Relaxed structures from a DFT study of these cases:
- dicarbonyl(cyclopentadienyl)cobalt adsorbed on a full inhibitor layer of acetylacetone (enol) (bound by Hacac → C5H7O2* + ½ H2; 2.5 per nm²) on bare Ru(0001)
- the reaction CoCp(CO)2 → C7H4CoO2* + H* (by C-H scission; CoCp(CO)2 = dicarbonyl(cyclopentadienyl)cobalt) at a full inhibitor layer of acetylacetone (enol) (bound by Hacac → C5H7O2* + ½ H2; 2.5 per nm²) on bare Ru(0001)
- the reaction CoCp(CO)2 → Co(C5H5)(CO)* + CO* (CoCp(CO)2 = dicarbonyl(cyclopentadienyl)cobalt) at a full inhibitor layer of acetylacetone (enol) (bound by Hacac → C5H7O2* + ½ H2; 2.5 per nm²) on bare Ru(0001)
- the reaction [C5H7O2]* + CoCp(CO)2 → [C5H7O2]Co(C5H5)(CO)* + CO (CoCp(CO)2 = dicarbonyl(cyclopentadienyl)cobalt) at a full inhibitor layer of acetylacetone (enol) (bound by Hacac → C5H7O2* + ½ H2; 2.5 per nm²) on bare Ru(0001)
- dicarbonyl(cyclopentadienyl)cobalt adsorbed on a full inhibitor layer of acetylacetone (enol) (bound by Hacac → C5H7O2* + ½ H2; 2.5 per nm²), less one molecule per cell, on bare Ru(0001)
- the reaction CoCp(CO)2 → Co(C5H5)(CO)* + CO* (CoCp(CO)2 = dicarbonyl(cyclopentadienyl)cobalt) at a full inhibitor layer of acetylacetone (enol) (bound by Hacac → C5H7O2* + ½ H2; 2.5 per nm²), less one molecule per cell, on bare Ru(0001)

They can include metastable forms and reference structures, such as a clean host or a free molecule. Learned potentials proposed many of the starting structures, and made any amorphous part.

A slab (C27CoH33O10Ru100), relaxed in r2SCAN+rVV10 with the first 50 atoms held:
171
Lattice="13.485 0 0 -6.7425 11.6784 0 0 0 30" pbc="T T F"
Ru 0 1.557 6
Ru 2.697 1.557 6
Ru 5.394 1.557 6
Ru 8.091 1.557 6
Ru 10.788 1.557 6
Ru -1.349 3.893 6
Ru 1.348 3.893 6
Ru 4.045 3.893 6
Ru 6.742 3.893 6
Ru 9.439 3.893 6
Ru -2.697 6.229 6
Ru 0 6.229 6
Ru 2.697 6.229 6
Ru 5.394 6.229 6
Ru 8.091 6.229 6
Ru -4.046 8.564 6
Ru -1.349 8.564 6
Ru 1.348 8.564 6
Ru 4.045 8.564 6
Ru 6.742 8.564 6
Ru -5.394 10.9 6
Ru -2.697 10.9 6
Ru 0 10.9 6
Ru 2.697 10.9 6
Ru 5.394 10.9 6
Ru 1.348 0.779 8.126
Ru 4.045 0.779 8.126
Ru 6.742 0.779 8.126
Ru 9.439 0.779 8.126
Ru 12.136 0.779 8.126
Ru 0 3.114 8.126
Ru 2.697 3.114 8.126
Ru 5.394 3.114 8.126
Ru 8.091 3.114 8.126
Ru 10.788 3.114 8.126
Ru -1.349 5.45 8.126
Ru 1.348 5.45 8.126
Ru 4.045 5.45 8.126
Ru 6.742 5.45 8.126
Ru 9.439 5.45 8.126
Ru -2.697 7.786 8.126
Ru 0 7.786 8.126
Ru 2.697 7.786 8.126
Ru 5.394 7.786 8.126
Ru 8.091 7.786 8.126
Ru -4.046 10.121 8.126
Ru -1.349 10.121 8.126
Ru 1.348 10.121 8.126
Ru 4.045 10.121 8.126
Ru 6.742 10.121 8.126
Ru -0.009 1.558 10.249
Ru 2.711 1.573 10.247
Ru -1.338 3.89 10.227
Ru 9.428 3.899 10.25
Ru -2.709 6.226 10.244
Ru 0.017 6.226 10.248
Ru 2.712 6.212 10.246
Ru 5.4 6.225 10.239
Ru -4.044 8.553 10.245
Ru -1.347 8.56 10.225
Ru 1.338 8.556 10.216
Ru -5.39 10.903 10.243
Ru -2.688 10.909 10.24
Ru -0.015 10.919 10.249
Ru 2.712 10.903 10.203
Ru 10.781 1.548 10.251
Ru 5.377 1.559 10.299
Ru 8.094 1.556 10.261
Ru 1.368 3.892 10.266
Ru 4.051 3.886 10.259
Ru 6.738 3.885 10.255
Ru 8.094 6.24 10.258
Ru 4.042 8.564 10.256
Ru 6.747 8.563 10.267
Ru 5.392 10.896 10.26
Ru -1.33 5.466 12.247
Ru -0.008 7.802 12.245
Ru 9.444 0.748 12.332
Ru 1.312 0.766 12.271
Ru 12.128 0.77 12.329
Ru -0.061 3.126 12.316
Ru 8.088 3.129 12.281
Ru 10.804 3.122 12.273
Ru 6.749 5.411 12.283
Ru 9.454 5.429 12.349
Ru -2.654 7.776 12.284
Ru 2.654 7.81 12.267
Ru 5.372 7.794 12.292
Ru -4.031 10.12 12.271
Ru -1.262 10.071 12.303
Ru 1.355 10.115 12.255
Ru 4.042 10.133 12.285
Ru 6.727 10.12 12.288
Ru 6.801 0.817 12.362
Ru 2.719 3.09 12.415
Ru 5.377 3.095 12.361
Ru 4.076 5.423 12.421
Ru 1.309 5.477 12.356
Ru 8.072 7.813 12.392
Ru 4.088 0.804 12.585
C 2.51 1.648 13.904
C -1.911 11.27 13.852
H 10.965 3.182 14.104
C -1.349 3.251 14.143
C 2.373 10.976 14.064
H 1.521 10.204 14.151
O 1.498 1.017 14.336
H 6.694 10.668 14.262
O 7.41 0.932 14.412
H 6.908 5.434 14.38
C 4.816 6.081 14.404
C 2.323 6.425 14.439
C -3.894 7 14.448
O -2.793 7.748 14.397
O 2.514 7.743 14.382
C 8.201 9.066 14.402
O -4.125 9.824 14.42
O 12.186 0.919 14.506
C 3.496 5.584 14.511
C 9.705 5.581 14.517
C 1.025 5.853 14.529
O 5.009 7.481 14.461
H 4.056 7.839 14.531
H -3.366 9.128 14.531
C 8.65 0.54 14.648
C 8.311 7.667 14.554
H 3.263 10.552 14.555
H -1.16 4.184 14.679
Co 3.98 2.184 14.773
H 0.221 6.534 14.806
O -1.594 10.627 14.805
H 3.357 4.573 14.86
H -2.803 5.26 14.864
C 7.042 9.831 14.92
C -1.046 2.096 14.962
H 7.501 2.429 15.032
H 5.733 4.277 14.984
H 0.974 4.864 14.975
H 8.883 5.044 14.976
C 5.969 5.333 14.963
H 7.487 7.153 15.017
H 6.208 9.183 15.167
O 7.964 3.088 15.634
C 9.369 1.204 15.702
H 7.38 10.379 15.803
H 12.349 0.057 15.901
H 6.218 5.686 15.974
H 10.223 0.711 16.141
H 5.879 0.603 16.23
C 8.993 2.421 16.174
H -3.481 11.637 16.211
C -0.597 2.273 16.306
C 3.676 0.939 16.388
C 5.057 1.281 16.378
C 2.935 2.138 16.57
H 1.86 2.22 16.561
C 5.165 2.676 16.571
H -0.357 3.274 16.639
C 3.857 3.21 16.671
H 6.085 3.222 16.654
H 3.608 4.247 16.84
O 12.547 0.019 16.879
H 10.101 4.076 16.926
C -0.567 1.254 17.21
C 9.648 3.148 17.289
H 10.418 2.54 17.756
H 8.899 3.428 18.035
C -0.149 1.397 18.626
H 0.734 0.778 18.809
H 0.088 2.43 18.867
H 12.548 1.035 19.291

A slab (C27CoH33O10Ru100), relaxed in r2SCAN+rVV10 with the first 50 atoms held:
171
Lattice="13.485 0 0 -6.7425 11.6784 0 0 0 30" pbc="T T F"
Ru 0 1.557 6
Ru 2.697 1.557 6
Ru 5.394 1.557 6
Ru 8.091 1.557 6
Ru 10.788 1.557 6
Ru -1.349 3.893 6
Ru 1.348 3.893 6
Ru 4.045 3.893 6
Ru 6.742 3.893 6
Ru 9.439 3.893 6
Ru -2.697 6.229 6
Ru 0 6.229 6
Ru 2.697 6.229 6
Ru 5.394 6.229 6
Ru 8.091 6.229 6
Ru -4.046 8.564 6
Ru -1.349 8.564 6
Ru 1.348 8.564 6
Ru 4.045 8.564 6
Ru 6.742 8.564 6
Ru -5.394 10.9 6
Ru -2.697 10.9 6
Ru 0 10.9 6
Ru 2.697 10.9 6
Ru 5.394 10.9 6
Ru 1.348 0.779 8.126
Ru 4.045 0.779 8.126
Ru 6.742 0.779 8.126
Ru 9.439 0.779 8.126
Ru 12.136 0.779 8.126
Ru 0 3.114 8.126
Ru 2.697 3.114 8.126
Ru 5.394 3.114 8.126
Ru 8.091 3.114 8.126
Ru 10.788 3.114 8.126
Ru -1.349 5.45 8.126
Ru 1.348 5.45 8.126
Ru 4.045 5.45 8.126
Ru 6.742 5.45 8.126
Ru 9.439 5.45 8.126
Ru -2.697 7.786 8.126
Ru 0 7.786 8.126
Ru 2.697 7.786 8.126
Ru 5.394 7.786 8.126
Ru 8.091 7.786 8.126
Ru -4.046 10.121 8.126
Ru -1.349 10.121 8.126
Ru 1.348 10.121 8.126
Ru 4.045 10.121 8.126
Ru 6.742 10.121 8.126
Ru 10.783 1.55 10.249
Ru -0.007 1.559 10.246
Ru -1.339 3.89 10.223
Ru 6.74 3.888 10.25
Ru 9.429 3.9 10.249
Ru -2.711 6.227 10.244
Ru 2.714 6.211 10.249
Ru 5.398 6.222 10.244
Ru -4.042 8.554 10.238
Ru -1.344 8.567 10.234
Ru 1.333 8.557 10.223
Ru -5.402 10.894 10.24
Ru -2.691 10.906 10.23
Ru -0.009 10.92 10.237
Ru 2.707 10.898 10.207
Ru 2.711 1.567 10.257
Ru 5.391 1.553 10.278
Ru 8.092 1.558 10.27
Ru 1.365 3.896 10.265
Ru 4.055 3.892 10.26
Ru 0.019 6.227 10.255
Ru 8.092 6.24 10.257
Ru 4.048 8.559 10.257
Ru 6.745 8.562 10.271
Ru 5.393 10.896 10.262
Ru -1.337 5.461 12.247
Ru 1.372 10.121 12.25
Ru 1.313 0.757 12.256
Ru 9.452 0.757 12.328
Ru 12.129 0.774 12.329
Ru -0.061 3.129 12.312
Ru 8.084 3.128 12.281
Ru 10.807 3.123 12.272
Ru 6.745 5.405 12.285
Ru 9.451 5.429 12.346
Ru -2.655 7.774 12.28
Ru -0.003 7.791 12.257
Ru 2.662 7.809 12.272
Ru 5.375 7.783 12.299
Ru -4.013 10.128 12.26
Ru 4.04 10.129 12.284
Ru 6.722 10.117 12.295
Ru 4.079 0.787 12.367
Ru 6.776 0.816 12.368
Ru 2.717 3.092 12.401
Ru 5.376 3.066 12.358
Ru 4.075 5.414 12.447
Ru 1.309 5.482 12.355
Ru 8.071 7.806 12.386
Ru -1.324 10.126 12.408
C 2.546 1.583 13.841
C 2.452 10.957 14.049
H 10.969 3.17 14.106
C -1.349 3.268 14.136
C -0.974 9.884 14.209
H 1.639 10.162 14.158
H 6.723 10.688 14.25
O 1.533 0.977 14.309
O 7.489 0.915 14.394
H 6.899 5.385 14.428
C 4.817 6.044 14.428
C -3.907 6.985 14.444
O -2.797 7.718 14.389
O 2.543 7.739 14.388
C 8.226 9.076 14.383
O -4.085 9.822 14.41
O 12.226 0.938 14.507
C 3.488 5.562 14.542
C 9.682 5.568 14.513
C 1.016 5.888 14.519
C 2.331 6.425 14.451
O 5.025 7.446 14.47
C 8.311 7.673 14.544
H 4.075 7.814 14.542
H -3.345 9.107 14.504
H 3.367 10.557 14.52
C 8.728 0.522 14.631
Co 4.083 2.018 14.628
H -1.171 4.206 14.666
H 0.231 6.595 14.791
C -1 2.121 14.947
H 3.334 4.558 14.909
H -2.829 5.243 14.864
C 7.068 9.844 14.901
H 7.632 2.437 14.956
H 5.721 4.241 15.045
H 0.929 4.903 14.968
H 8.856 5.036 14.966
C 5.961 5.296 15.012
H 7.474 7.175 15.004
H 6.234 9.194 15.145
O -0.741 9.689 15.332
O 8.103 3.103 15.542
C 9.446 1.183 15.691
H 7.403 10.388 15.788
H 12.437 0.092 15.913
H 5.927 0.244 15.895
H 6.201 5.667 16.018
H -3.458 11.426 15.968
C 5.153 0.956 16.107
C 9.098 2.418 16.129
C 3.762 0.691 16.176
H 10.276 0.675 16.156
C -0.495 2.313 16.269
C 5.346 2.339 16.363
H 6.291 2.842 16.435
C 3.098 1.92 16.462
H 2.03 2.061 16.509
C 4.08 2.934 16.576
H -0.243 3.317 16.582
H 3.899 3.972 16.812
O 12.665 0.067 16.884
H 10.186 4.081 16.895
C -0.438 1.307 17.187
C 9.739 3.149 17.25
H 10.509 2.544 17.722
H 8.982 3.42 17.992
C 0.02 1.468 18.588
H 0.901 0.843 18.757
H 0.273 2.504 18.805
H 12.732 1.127 19.28

A slab (C20H28O8Ru100), relaxed in r2SCAN+rVV10 with the first 50 atoms held:
156
Lattice="13.485 0 0 -6.7425 11.6784 0 0 0 27.5" pbc="T T F"
Ru 0 1.557 6
Ru 2.697 1.557 6
Ru 5.394 1.557 6
Ru 8.091 1.557 6
Ru 10.788 1.557 6
Ru -1.349 3.893 6
Ru 1.348 3.893 6
Ru 4.045 3.893 6
Ru 6.742 3.893 6
Ru 9.439 3.893 6
Ru -2.697 6.229 6
Ru 0 6.229 6
Ru 2.697 6.229 6
Ru 5.394 6.229 6
Ru 8.091 6.229 6
Ru -4.046 8.564 6
Ru -1.349 8.564 6
Ru 1.348 8.564 6
Ru 4.045 8.564 6
Ru 6.742 8.564 6
Ru -5.394 10.9 6
Ru -2.697 10.9 6
Ru 0 10.9 6
Ru 2.697 10.9 6
Ru 5.394 10.9 6
Ru 1.348 0.779 8.126
Ru 4.045 0.779 8.126
Ru 6.742 0.779 8.126
Ru 9.439 0.779 8.126
Ru 12.136 0.779 8.126
Ru 0 3.114 8.126
Ru 2.697 3.114 8.126
Ru 5.394 3.114 8.126
Ru 8.091 3.114 8.126
Ru 10.788 3.114 8.126
Ru -1.349 5.45 8.126
Ru 1.348 5.45 8.126
Ru 4.045 5.45 8.126
Ru 6.742 5.45 8.126
Ru 9.439 5.45 8.126
Ru -2.697 7.786 8.126
Ru 0 7.786 8.126
Ru 2.697 7.786 8.126
Ru 5.394 7.786 8.126
Ru 8.091 7.786 8.126
Ru -4.046 10.121 8.126
Ru -1.349 10.121 8.126
Ru 1.348 10.121 8.126
Ru 4.045 10.121 8.126
Ru 6.742 10.121 8.126
Ru -1.341 3.886 10.221
Ru 6.741 3.885 10.246
Ru -2.709 6.229 10.248
Ru 2.709 6.217 10.247
Ru 5.396 6.225 10.238
Ru -1.352 8.577 10.249
Ru 1.34 8.555 10.235
Ru -2.693 10.907 10.246
Ru 2.703 10.903 10.213
Ru 8.095 1.549 10.255
Ru 10.789 1.549 10.258
Ru 0.004 1.552 10.262
Ru 2.692 1.557 10.262
Ru 5.394 1.554 10.261
Ru 1.358 3.896 10.252
Ru 4.043 3.894 10.251
Ru 9.432 3.895 10.252
Ru 0.012 6.226 10.25
Ru 8.094 6.24 10.258
Ru -4.047 8.559 10.252
Ru 4.045 8.558 10.27
Ru 6.745 8.562 10.282
Ru -5.397 10.906 10.255
Ru -0.015 10.91 10.253
Ru 5.392 10.897 10.275
Ru 9.432 0.742 12.343
Ru 1.389 0.802 12.291
Ru 4.038 0.802 12.296
Ru -0.012 3.102 12.341
Ru 2.707 3.073 12.287
Ru 5.396 3.087 12.281
Ru 8.083 3.119 12.277
Ru 10.812 3.118 12.28
Ru 6.747 5.401 12.277
Ru -1.334 5.451 12.251
Ru -2.655 7.777 12.301
Ru -0.02 7.815 12.26
Ru 2.667 7.804 12.288
Ru 5.374 7.761 12.317
Ru -4.012 10.15 12.305
Ru -1.339 10.137 12.279
Ru 1.326 10.109 12.282
Ru 4.038 10.128 12.293
Ru 6.725 10.13 12.308
Ru 6.744 0.798 12.364
Ru 12.153 0.763 12.352
Ru 4.09 5.38 12.447
Ru 9.451 5.412 12.354
Ru 1.297 5.482 12.358
Ru 8.071 7.808 12.398
H 11.023 3.09 14.134
C -1.316 3.28 14.133
C 2.325 11.022 14.069
H 1.5 10.224 14.175
H 6.722 10.621 14.333
O 7.28 0.892 14.436
C 4.769 5.87 14.445
C 2.293 6.36 14.438
O -2.801 7.647 14.415
O 2.562 7.665 14.394
C 8.205 9 14.41
O 12.348 0.957 14.536
C 3.412 5.438 14.522
C 9.654 5.491 14.531
C 0.958 5.884 14.512
C -3.914 6.914 14.459
O 5.03 7.27 14.505
O -4.113 9.767 14.468
C 8.55 0.583 14.628
H -1.161 4.232 14.645
H 6.796 5.085 14.613
C 8.3 7.594 14.551
H 4.096 7.671 14.576
H -3.368 9.071 14.557
H 3.226 10.642 14.571
H 0.199 6.619 14.777
C -0.801 2.161 14.885
H 3.211 4.453 14.931
H -2.877 5.135 14.903
C 7.037 9.742 14.948
H 0.83 4.905 14.959
H 8.802 4.983 14.972
H 7.458 7.071 14.98
C 5.825 5.069 15.13
H 6.19 9.084 15.113
H 5.522 4.024 15.176
H 7.161 2.206 15.412
C 9.312 1.325 15.591
H 10.325 1.008 15.787
H 7.341 10.207 15.89
H 12.635 0.183 16.012
C -0.069 2.381 16.098
O 7.559 2.825 16.09
H 5.99 5.439 16.15
C 8.805 2.38 16.284
H 0.295 3.376 16.309
O 13.004 0.214 16.933
C 0.051 1.432 17.067
H 9.556 4.202 17.083
C 9.558 3.134 17.318
H 10.588 2.786 17.387
H 9.072 3.02 18.291
C 0.731 1.641 18.368
H 1.558 0.932 18.467
H 1.119 2.653 18.455
H 0.04 1.442 19.19

A slab (C27CoH33O10Ru100), relaxed in r2SCAN+rVV10 with the first 50 atoms held:
171
Lattice="13.485 0 0 -6.7425 11.6784 0 0 0 30" pbc="T T F"
Ru 0 1.557 6
Ru 2.697 1.557 6
Ru 5.394 1.557 6
Ru 8.091 1.557 6
Ru 10.788 1.557 6
Ru -1.349 3.893 6
Ru 1.348 3.893 6
Ru 4.045 3.893 6
Ru 6.742 3.893 6
Ru 9.439 3.893 6
Ru -2.697 6.229 6
Ru 0 6.229 6
Ru 2.697 6.229 6
Ru 5.394 6.229 6
Ru 8.091 6.229 6
Ru -4.046 8.564 6
Ru -1.349 8.564 6
Ru 1.348 8.564 6
Ru 4.045 8.564 6
Ru 6.742 8.564 6
Ru -5.394 10.9 6
Ru -2.697 10.9 6
Ru 0 10.9 6
Ru 2.697 10.9 6
Ru 5.394 10.9 6
Ru 1.348 0.779 8.126
Ru 4.045 0.779 8.126
Ru 6.742 0.779 8.126
Ru 9.439 0.779 8.126
Ru 12.136 0.779 8.126
Ru 0 3.114 8.126
Ru 2.697 3.114 8.126
Ru 5.394 3.114 8.126
Ru 8.091 3.114 8.126
Ru 10.788 3.114 8.126
Ru -1.349 5.45 8.126
Ru 1.348 5.45 8.126
Ru 4.045 5.45 8.126
Ru 6.742 5.45 8.126
Ru 9.439 5.45 8.126
Ru -2.697 7.786 8.126
Ru 0 7.786 8.126
Ru 2.697 7.786 8.126
Ru 5.394 7.786 8.126
Ru 8.091 7.786 8.126
Ru -4.046 10.121 8.126
Ru -1.349 10.121 8.126
Ru 1.348 10.121 8.126
Ru 4.045 10.121 8.126
Ru 6.742 10.121 8.126
Ru 2.681 1.545 10.234
Ru 5.394 1.55 10.241
Ru 8.091 1.555 10.247
Ru 10.806 1.56 10.248
Ru -1.345 3.895 10.238
Ru 1.334 3.899 10.245
Ru 4.046 3.907 10.233
Ru 6.738 3.894 10.244
Ru 9.437 3.895 10.241
Ru -2.713 6.229 10.24
Ru 0.016 6.222 10.247
Ru 2.712 6.217 10.246
Ru 5.393 6.222 10.235
Ru 8.082 6.236 10.243
Ru -4.049 8.553 10.248
Ru 1.344 8.58 10.244
Ru -2.69 10.888 10.244
Ru 0.016 10.903 10.248
Ru 2.71 10.901 10.241
Ru 0.013 1.567 10.291
Ru -1.349 8.572 10.251
Ru 4.044 8.557 10.268
Ru 6.742 8.569 10.268
Ru -5.402 10.903 10.268
Ru 5.399 10.904 10.279
Ru 2.705 3.087 12.24
Ru 4.034 0.826 12.275
Ru 6.721 0.812 12.304
Ru 9.458 0.825 12.298
Ru 12.158 0.779 12.307
Ru 5.423 3.11 12.263
Ru 8.091 3.126 12.265
Ru 10.732 3.102 12.278
Ru 6.745 5.406 12.272
Ru 9.433 5.409 12.335
Ru -1.339 5.479 12.275
Ru 1.311 5.48 12.341
Ru -2.664 7.749 12.282
Ru -0.014 7.768 12.255
Ru 2.673 7.796 12.273
Ru 5.383 7.754 12.31
Ru -4.029 10.106 12.29
Ru -1.348 10.132 12.323
Ru 4.076 10.121 12.318
Ru 6.724 10.122 12.29
Ru 1.368 0.745 12.378
Ru 8.053 7.814 12.408
Ru 1.374 10.12 12.375
Ru 0.006 3.072 12.475
Ru 4.096 5.382 12.487
H -1.393 3.931 13.239
C 3.693 2.103 14.038
H 2.868 2.918 14.054
H 4.535 10.205 14.298
O 6.695 0.569 14.425
H 11.56 1.145 14.43
C 0.918 6.019 14.441
C 2.296 6.37 14.423
C -3.903 6.815 14.443
O -2.803 7.569 14.383
O 2.614 7.665 14.369
C 8.171 8.888 14.43
C -0.077 10.91 14.441
C 2.41 10.863 14.434
O 9.161 0.577 14.462
H 8.155 0.826 14.545
C -0.128 2.501 14.502
H 4.586 2.541 14.5
C 9.683 5.4 14.508
C 4.776 5.857 14.474
O 5.049 7.259 14.495
C 8.302 7.482 14.544
H 4.107 7.65 14.539
H -3.403 8.966 14.528
O -4.148 9.662 14.452
C -1.299 10.183 14.497
C 1.17 10.195 14.544
O 1.936 0.612 14.565
C 3.404 5.448 14.555
H 6.818 10.574 14.642
H 6.78 5.046 14.741
H 0.246 6.855 14.66
H -2.83 5.017 14.8
C 3.084 1.09 14.884
H 0.598 5.096 14.901
H -1.204 9.17 14.878
H 1.169 9.189 14.938
H -2.143 10.732 14.885
C 12.427 1.527 14.98
H 3.203 4.495 15.025
H 8.853 4.868 14.96
H 7.475 6.939 14.976
H 6.129 8.956 15.003
C 3.668 10.297 15.002
C 7.011 9.579 15.073
C 5.812 5.097 15.252
H 5.497 4.067 15.412
H 3.489 9.326 15.45
C 0.632 2.833 15.682
H 1.426 3.563 15.737
H 4.036 10.994 15.758
C 3.739 0.765 16.115
H 7.235 9.728 16.133
H -5.103 11.452 16.061
Co -1.317 3.161 16.215
H 5.96 5.574 16.229
H 4.734 1.159 16.269
C 12.702 1.18 16.36
C 10.483 3.034 16.539
C 0.279 1.991 16.791
O 9.358 2.933 16.767
C -1.205 4.786 16.765
H 12.165 0.465 16.966
O -4.785 11.17 16.958
C -3.562 11.668 17.086
O -1.139 5.867 17.159
H 0.723 2.006 17.775
H 4.826 0.098 18.44
H -2.773 10.22 18.407
C -2.893 11.306 18.358
H -3.514 11.598 19.209

A slab (C27CoH33O10Ru100), relaxed in r2SCAN+rVV10 with the first 50 atoms held:
171
Lattice="13.485 0 0 -6.7425 11.6784 0 0 0 30" pbc="T T F"
Ru 0 1.557 6
Ru 2.697 1.557 6
Ru 5.394 1.557 6
Ru 8.091 1.557 6
Ru 10.788 1.557 6
Ru -1.349 3.893 6
Ru 1.348 3.893 6
Ru 4.045 3.893 6
Ru 6.742 3.893 6
Ru 9.439 3.893 6
Ru -2.697 6.229 6
Ru 0 6.229 6
Ru 2.697 6.229 6
Ru 5.394 6.229 6
Ru 8.091 6.229 6
Ru -4.046 8.564 6
Ru -1.349 8.564 6
Ru 1.348 8.564 6
Ru 4.045 8.564 6
Ru 6.742 8.564 6
Ru -5.394 10.9 6
Ru -2.697 10.9 6
Ru 0 10.9 6
Ru 2.697 10.9 6
Ru 5.394 10.9 6
Ru 1.348 0.779 8.126
Ru 4.045 0.779 8.126
Ru 6.742 0.779 8.126
Ru 9.439 0.779 8.126
Ru 12.136 0.779 8.126
Ru 0 3.114 8.126
Ru 2.697 3.114 8.126
Ru 5.394 3.114 8.126
Ru 8.091 3.114 8.126
Ru 10.788 3.114 8.126
Ru -1.349 5.45 8.126
Ru 1.348 5.45 8.126
Ru 4.045 5.45 8.126
Ru 6.742 5.45 8.126
Ru 9.439 5.45 8.126
Ru -2.697 7.786 8.126
Ru 0 7.786 8.126
Ru 2.697 7.786 8.126
Ru 5.394 7.786 8.126
Ru 8.091 7.786 8.126
Ru -4.046 10.121 8.126
Ru -1.349 10.121 8.126
Ru 1.348 10.121 8.126
Ru 4.045 10.121 8.126
Ru 6.742 10.121 8.126
Ru 2.68 1.545 10.234
Ru 5.393 1.549 10.241
Ru 8.091 1.556 10.247
Ru 10.806 1.56 10.249
Ru -1.346 3.895 10.238
Ru 1.334 3.899 10.245
Ru 4.046 3.907 10.233
Ru 6.738 3.894 10.244
Ru 9.438 3.894 10.243
Ru -2.714 6.229 10.24
Ru 0.016 6.222 10.246
Ru 2.711 6.216 10.246
Ru 5.393 6.222 10.236
Ru 8.081 6.236 10.243
Ru -4.05 8.553 10.248
Ru 1.344 8.579 10.243
Ru -2.691 10.888 10.245
Ru 0.015 10.903 10.247
Ru 2.71 10.901 10.24
Ru 0.013 1.568 10.292
Ru -1.349 8.573 10.251
Ru 4.043 8.557 10.267
Ru 6.741 8.569 10.268
Ru -5.402 10.903 10.269
Ru 5.399 10.904 10.278
Ru 2.705 3.087 12.24
Ru 4.034 0.825 12.275
Ru 6.72 0.81 12.304
Ru 9.456 0.825 12.296
Ru 12.158 0.779 12.308
Ru 5.423 3.11 12.263
Ru 8.091 3.125 12.266
Ru 10.733 3.101 12.281
Ru 6.745 5.405 12.272
Ru 9.433 5.409 12.335
Ru -1.339 5.479 12.274
Ru 1.31 5.48 12.34
Ru -2.664 7.749 12.282
Ru -0.014 7.767 12.254
Ru 2.672 7.795 12.273
Ru 5.382 7.753 12.309
Ru -4.03 10.106 12.29
Ru -1.348 10.131 12.324
Ru 4.074 10.121 12.319
Ru 6.724 10.121 12.29
Ru 1.368 0.745 12.378
Ru 8.052 7.814 12.409
Ru 1.371 10.118 12.368
Ru 0.005 3.073 12.473
Ru 4.096 5.381 12.487
H -1.392 3.933 13.241
C 3.693 2.102 14.038
H 2.869 2.919 14.054
H 4.536 10.201 14.282
O 6.694 0.564 14.425
H 11.551 1.145 14.422
C 0.92 6.016 14.441
C 2.297 6.369 14.423
C -3.903 6.815 14.442
O -2.803 7.569 14.382
O 2.615 7.664 14.368
C 8.17 8.888 14.43
C -0.078 10.905 14.44
C 2.41 10.859 14.43
O 9.158 0.571 14.457
H 8.151 0.819 14.542
C -0.132 2.495 14.496
H 4.587 2.54 14.499
C 9.683 5.401 14.507
C 4.777 5.857 14.474
O 5.05 7.259 14.494
C 8.302 7.482 14.545
H 4.108 7.649 14.537
H -3.403 8.967 14.527
O -4.148 9.662 14.452
C -1.298 10.178 14.498
C 1.171 10.19 14.538
O 1.936 0.612 14.564
C 3.406 5.447 14.556
H 6.82 10.576 14.646
H 6.782 5.047 14.741
H 0.248 6.852 14.661
H -2.83 5.018 14.799
C 3.085 1.089 14.883
H 0.602 5.093 14.9
H -1.203 9.164 14.879
H 1.17 9.182 14.93
H -2.143 10.727 14.888
C 12.421 1.523 14.972
H 3.206 4.494 15.027
H 8.852 4.87 14.961
H 7.476 6.939 14.977
H 6.128 8.957 15.004
C 3.67 10.293 14.991
C 7.011 9.579 15.075
C 5.814 5.098 15.252
H 5.499 4.068 15.412
H 3.494 9.323 15.441
C 0.628 2.825 15.677
H 1.421 3.556 15.732
H 4.044 10.99 15.743
C 3.741 0.762 16.114
H 7.236 9.726 16.136
H -5.104 11.453 16.062
Co -1.322 3.157 16.209
H 5.962 5.575 16.229
H 4.736 1.154 16.266
C 12.694 1.176 16.352
C 10.478 3.032 16.538
C 0.274 1.984 16.785
O 9.353 2.931 16.763
C -1.213 4.783 16.753
H 12.155 0.463 16.958
O -4.785 11.172 16.959
O -1.152 5.866 17.144
C -3.561 11.667 17.085
H 0.717 1.998 17.768
H 4.831 0.091 18.435
H -2.778 10.218 18.408
C -2.891 11.304 18.357
H -3.508 11.602 19.208
